Relaxed structures: Pnma SnSe(100) on P63/mmc SrIn2P2(10-10)

4 cells of SnSe(100) on 1 of SrIn2P2(10-10), with [010] along [1-210]; the film is strained by −0.1% and −3.0% in the plane and +1.0% along its normal. The learned potential PET-MAD placed the film on the substrate, for up to three pairs of terminations. DFT then relaxed up to 6 Å on each side of the interface, with the rest of the substrate held and the rest of the film rigid, and the same atoms of each slab alone.

The interface (28 In, 28 P, 32 Se, 32 Sn and 14 Sr atoms), relaxed in r2SCAN+rVV10:
134
Lattice="4.1076 0 0 0 17.8801 0 0 0 61.44" pbc="T T F"
In 4.106 12.035 6.945
In 0.003 14.798 6.928
P 2.053 10.722 7.596
P 2.055 16.114 7.58
Sr 4.106 0.213 8.824
Sr 4.107 8.73 8.825
P 2.052 1.941 9.961
P 2.054 7.002 9.957
In 2.051 12.015 10.017
In 2.054 14.823 10.009
In 4.105 3.091 11.077
In 0 5.859 11.074
P 4.105 10.882 11.146
P 0 15.947 11.145
Sr 2.053 0.072 12.342
Sr 2.051 8.865 12.339
P 0 1.946 13.532
P 0 6.994 13.532
In 0 12.021 13.532
In 0 14.8 13.532
In 2.054 3.081 14.718
In 2.054 5.859 14.718
P 2.054 10.886 14.718
P 2.054 15.934 14.718
Sr 0 0 15.903
Sr 0 8.94 15.903
P 2.054 1.946 17.089
P 2.054 6.994 17.089
In 2.054 12.021 17.089
In 2.054 14.8 17.089
In 0 3.081 18.275
In 0 5.859 18.275
P 0 10.886 18.275
P 0 15.934 18.275
Sr 2.054 0 19.461
Sr 2.054 8.94 19.461
P 0 1.946 20.646
P 0 6.994 20.646
In 0 12.021 20.646
In 0 14.8 20.646
In 2.054 3.081 21.832
In 2.054 5.859 21.832
P 2.054 10.886 21.832
P 2.054 15.934 21.832
Sr 0 0 23.018
Sr 0 8.94 23.018
P 2.054 1.946 24.204
P 2.054 6.994 24.204
In 2.054 12.021 24.204
In 2.054 14.8 24.204
In 0 3.081 25.389
In 0 5.859 25.389
P 0 10.886 25.389
P 0 15.934 25.389
Sr 2.055 9.027 26.637
Sr 2.054 17.789 26.62
P 0.001 1.882 27.771
P 0.002 7.033 27.754
In 0.002 12.028 27.81
In 0.001 14.802 27.807
In 2.055 3.043 28.818
In 2.056 5.871 28.8
P 2.056 10.973 29.002
P 2.055 15.862 28.976
Sr 0.003 9.378 30.322
Sr 0.002 17.459 30.284
P 2.057 7.19 31.12
P 2.058 1.731 31.24
In 0.003 5.883 31.841
In 0.004 3.102 31.861
Sn 2.065 13.218 33.246
Se 0.009 16.302 33.599
Se 0.011 11.351 33.71
Sn 2.062 0.348 33.928
Sn 2.063 8.808 33.925
Sn 2.061 4.552 34.431
Se 0.009 6.963 34.492
Se 0.008 2.664 34.654
Se 2.064 13.736 35.936
Sn 0.01 15.594 36.302
Se 2.063 9.374 36.618
Sn 0.01 11.258 36.608
Se 2.063 0.158 36.862
Se 2.063 4.862 37.082
Sn 0.009 6.711 37.332
Sn 0.01 1.917 37.417
Sn 2.065 3.186 39.846
Sn 2.065 7.655 39.846
Sn 2.065 12.125 39.846
Sn 2.065 16.596 39.846
Se 0.008 0.523 40.192
Se 0.008 4.993 40.192
Se 0.008 9.463 40.192
Se 0.008 13.933 40.192
Se 2.061 2.753 42.586
Se 2.061 7.223 42.586
Se 2.061 11.694 42.586
Se 2.061 16.164 42.586
Sn 0.007 0.944 42.932
Sn 0.007 5.414 42.932
Sn 0.007 9.884 42.932
Sn 0.007 14.354 42.932
Sn 2.054 4.386 45.643
Sn 2.054 8.856 45.643
Sn 2.054 13.326 45.643
Sn 2.054 17.796 45.643
Se 0.004 2.581 45.996
Se 0.004 7.051 45.996
Se 0.004 11.521 45.996
Se 0.004 15.991 45.996
Se 2.059 0.345 48.383
Se 2.059 4.815 48.383
Se 2.059 9.285 48.383
Se 2.059 13.755 48.383
Sn 0.004 2.152 48.735
Sn 0.004 6.622 48.735
Sn 0.004 11.093 48.735
Sn 0.004 15.563 48.735
Sn 2.056 3.126 51.511
Sn 2.056 7.596 51.511
Sn 2.056 12.066 51.511
Sn 2.056 16.536 51.511
Se 0.001 0.501 51.806
Se 0.001 4.971 51.806
Se 0.001 9.441 51.806
Se 0.001 13.911 51.806
Se 2.056 2.729 54.223
Se 2.056 7.199 54.223
Se 2.056 11.669 54.223
Se 2.056 16.14 54.223
Sn 0.001 0.863 54.519
Sn 0.001 5.333 54.519
Sn 0.001 9.803 54.519
Sn 0.001 14.273 54.519

The strained slab of Pnma SnSe(100) alone (32 Se and 32 Sn atoms), relaxed in r2SCAN+rVV10:
64
Lattice="4.1076 0 0 0 17.8801 0 0 0 33.6" pbc="T T F"
Sn 2.064 0.025 6.595
Sn 2.064 4.495 6.595
Sn 2.065 8.965 6.594
Sn 2.064 13.434 6.594
Se 0.01 2.626 6.894
Se 0.011 7.096 6.894
Se 0.011 11.566 6.893
Se 0.01 16.035 6.893
Se 2.065 0.393 9.287
Se 2.065 4.862 9.287
Se 2.065 9.332 9.286
Se 2.065 13.802 9.286
Sn 0.011 2.254 9.603
Sn 0.012 6.723 9.603
Sn 0.012 11.193 9.603
Sn 0.011 15.664 9.603
Sn 2.081 3.195 12.358
Sn 2.081 7.665 12.358
Sn 2.081 12.135 12.358
Sn 2.081 16.605 12.358
Se 0.024 0.533 12.705
Se 0.024 5.003 12.705
Se 0.024 9.473 12.705
Se 0.024 13.943 12.705
Se 2.077 2.763 15.099
Se 2.077 7.233 15.099
Se 2.077 11.704 15.099
Se 2.077 16.174 15.099
Sn 0.023 0.954 15.445
Sn 0.023 5.424 15.445
Sn 0.023 9.894 15.445
Sn 0.023 14.364 15.445
Sn 2.07 4.396 18.156
Sn 2.07 8.866 18.156
Sn 2.07 13.336 18.156
Sn 2.07 17.806 18.156
Se 0.02 2.591 18.508
Se 0.02 7.061 18.508
Se 0.02 11.531 18.508
Se 0.02 16.001 18.508
Se 2.075 0.354 20.895
Se 2.075 4.825 20.895
Se 2.075 9.295 20.895
Se 2.075 13.765 20.895
Sn 0.021 2.162 21.247
Sn 0.021 6.632 21.247
Sn 0.021 11.102 21.247
Sn 0.021 15.572 21.247
Sn 2.072 3.136 24.023
Sn 2.072 7.606 24.023
Sn 2.072 12.076 24.023
Sn 2.072 16.546 24.023
Se 0.017 0.511 24.318
Se 0.017 4.981 24.318
Se 0.017 9.451 24.318
Se 0.017 13.921 24.318
Se 2.072 2.739 26.735
Se 2.072 7.209 26.735
Se 2.072 11.679 26.735
Se 2.072 16.149 26.735
Sn 0.017 0.873 27.031
Sn 0.017 5.343 27.031
Sn 0.017 9.813 27.031
Sn 0.017 14.283 27.031
